Relaxed structures: Fm-3m LiBr(110) on I4mm BaSrTi2O6(100) [perovskite (110)]

2 cells of LiBr(110) on 1 of BaSrTi2O6(100), with [001] along [010]; the film is strained by +3.0% and +2.5% in the plane and −1.3% along its normal. The learned potential PET-MAD placed the film on the substrate, for up to three pairs of terminations. DFT then relaxed up to 6 Å on each side of the interface, with the rest of the substrate held and the rest of the film rigid, and the same atoms of each slab alone.

The interface (7 Ba, 20 Br, 20 Li, 42 O, 7 Sr and 14 Ti atoms), relaxed in r2SCAN+rVV10:
110
Lattice="5.5771 0 0 0 7.928 0 0 0 51.2" pbc="T T F"
O 1.207 2.054 6.872
O 4.337 5.779 6.871
Ba 5.574 7.88 7.794
O 2.77 7.865 7.917
Ti 2.512 1.963 8.032
O 2.804 3.895 8.031
Sr 5.548 3.917 8.043
Ti 3.041 5.895 8.04
O 4.341 1.905 9.247
O 1.213 5.858 9.226
O 1.497 1.866 9.521
O 4.062 5.955 9.527
Ti 5.515 1.982 10.757
Ba 2.774 3.931 10.797
O 5.566 3.871 10.753
Ti 0.052 5.98 10.754
O 0.016 7.843 10.764
Sr 2.796 7.917 10.789
O 1.398 1.908 12.159
O 4.179 1.908 12.159
O 1.391 5.872 12.166
O 4.186 5.872 12.166
Ti 2.788 1.984 13.557
O 2.788 3.88 13.557
Sr 0 3.954 13.557
Ti 2.788 5.948 13.557
O 2.788 7.844 13.557
Ba 0 7.895 13.557
O 1.391 5.872 14.948
O 4.186 5.872 14.948
O 1.398 1.908 14.955
O 4.179 1.908 14.955
Ti 0 1.984 16.346
O 0 3.88 16.346
Ba 2.788 3.931 16.346
Ti 0 5.948 16.346
O 0 7.844 16.346
Sr 2.788 7.918 16.346
O 1.398 1.908 17.737
O 4.179 1.908 17.737
O 1.391 5.872 17.744
O 4.186 5.872 17.744
Ti 2.788 1.984 19.134
O 2.788 3.88 19.134
Sr 0 3.954 19.134
Ti 2.788 5.948 19.134
O 2.788 7.844 19.134
Ba 0 7.895 19.134
O 1.416 1.908 20.496
O 1.404 5.867 20.487
O 4.189 1.902 20.57
O 4.193 5.885 20.566
Ti 5.537 1.981 21.933
O 0.037 3.873 21.933
Ba 2.804 3.928 21.888
Ti 5.538 5.972 21.935
O 0.031 7.845 21.936
Sr 2.772 7.908 21.904
O 1.551 1.883 23.186
O 1.55 5.922 23.179
O 4.38 1.906 23.43
O 4.383 5.873 23.436
Ti 2.623 1.98 24.643
O 2.967 3.888 24.642
Ti 2.624 5.907 24.636
Sr 5.531 3.919 24.694
O 2.85 7.849 24.695
Ba 5.546 7.882 24.907
O 1.29 2.06 25.821
O 1.297 5.744 25.813
Br 4.12 1.944 27.343
Br 4.127 5.858 27.341
Li 1.518 2.006 27.601
Li 1.528 5.801 27.593
Li 4.116 7.866 29.116
Li 4.145 3.906 29.154
Br 1.322 7.866 29.191
Br 1.326 3.905 29.293
Br 4.11 1.914 31.115
Br 4.11 5.894 31.116
Li 1.32 1.906 31.157
Li 1.316 5.901 31.157
Br 1.315 3.904 33.015
Li 4.103 3.904 33.015
Br 1.315 7.868 33.015
Li 4.103 7.868 33.015
Li 1.315 1.922 34.914
Br 4.103 1.922 34.914
Li 1.315 5.886 34.914
Br 4.103 5.886 34.914
Br 1.315 3.904 36.814
Li 4.103 3.904 36.814
Br 1.315 7.868 36.814
Li 4.103 7.868 36.814
Li 1.315 1.922 38.713
Br 4.103 1.922 38.713
Li 1.315 5.886 38.713
Br 4.103 5.886 38.713
Li 4.099 3.909 40.496
Li 4.099 7.873 40.496
Br 1.317 3.9 40.584
Br 1.317 7.864 40.584
Br 4.106 1.925 42.472
Br 4.106 5.889 42.472
Li 1.321 1.931 42.706
Li 1.321 5.895 42.706
Li 4.1 3.908 44.03
Li 4.1 7.871 44.03
Br 1.305 3.909 44.406
Br 1.305 7.873 44.406

The strained slab of Fm-3m LiBr(110) alone (20 Br and 20 Li atoms), relaxed in r2SCAN+rVV10:
40
Lattice="5.5771 0 0 0 7.928 0 0 0 30.24" pbc="T T F"
Br 4.094 1.9 6.574
Br 4.097 5.859 6.581
Li 1.039 1.913 6.979
Li 1.039 5.87 6.983
Li 4.033 3.874 8.292
Li 4.053 7.852 8.285
Br 1.3 3.89 8.519
Br 1.296 7.854 8.521
Br 4.076 1.919 10.397
Br 4.083 5.881 10.405
Li 1.284 1.927 10.5
Li 1.205 5.888 10.477
Br 1.288 3.904 12.275
Li 4.076 3.904 12.275
Br 1.288 7.868 12.275
Li 4.076 7.868 12.275
Li 1.288 1.922 14.174
Br 4.076 1.922 14.174
Li 1.288 5.886 14.174
Br 4.076 5.886 14.174
Br 1.288 3.904 16.074
Li 4.076 3.904 16.074
Br 1.288 7.868 16.074
Li 4.076 7.868 16.074
Li 1.288 1.922 17.973
Br 4.076 1.922 17.973
Li 1.288 5.886 17.973
Br 4.076 5.886 17.973
Br 1.29 3.9 19.844
Li 4.073 3.909 19.756
Br 1.29 7.864 19.844
Li 4.073 7.873 19.756
Br 4.08 1.925 21.732
Br 4.08 5.889 21.732
Li 1.294 1.931 21.966
Li 1.294 5.895 21.966
Li 4.074 3.908 23.29
Li 4.074 7.871 23.29
Br 1.279 3.909 23.666
Br 1.279 7.873 23.666
